Crystal record: Ag2YTe2F (Cmmm)

Ag2YTe2F was built from Na2YSe2F (Cmmm; itself a randomly generated crystal) by replacing Se by Te, then replacing Na by Ag.

Structure relaxed by PBEsol in the program VASP. Relaxed separately: the machine-learned potential PET-MAD-S 1.6.

Computing times, on virtual CPUs of a shared server
Method | k-points | Work | Runs | Total CPU time
PBEsol (VASP) | 6×6×9 | 6 cells of 6 atoms, relaxed | 46 | 2.2 h
MS2 (VASP) | 6×6×9 | 6 cells of 6 atoms, fixed geometry | 20 | 3.5 h
PET-MAD-S 1.6 | n/a | 6 cells of 6 atoms, relaxed, some with phonons and elastic constants | 112 | 0.9 min
This crystal was computed as one of a series. A total includes any relaxation, mostly from another method's geometry, and further runs for band edges, spin states, other properties or references, whose cells and meshes can differ.

A machine-learned potential finds that this structure, once disturbed, distorts and gains at least 78 meV per atom. The density of states is a broadened average over interpolated bands, and can be 20% or more from the value at the Fermi level itself.

Property | PBEsol | PET-MAD-S 1.6
Formation energy (eV/atom) | −1.106 | −1.320
Volume per atom (Å³) | 25.06 | 26.25
Bulk modulus (GPa) | n/a | 47
Density of states at E_F (states/eV per atom) | 0.22 | n/a

It has no band gap in PBEsol, and the states at the Fermi level are mainly Te p and Ag d.

At 0 K, PET-MAD-S 1.6 finds it unstable, with imaginary vibration at the zone centre (down to 83i cm⁻¹).

The crystal is orthorhombic (Cmmm). Its primitive cell in fractional coordinates:
a, b, c = 6.002, 6.002, 4.221 Å; α, β, γ = 90°, 90°, 98.52°
F 0.5 0.5 0.5
Ag 0.1669 0.8331 0.5
Ag 0.8331 0.1669 0.5
Te 0 0.5 0
Te 0.5 0 0
Y 0.5 0.5 0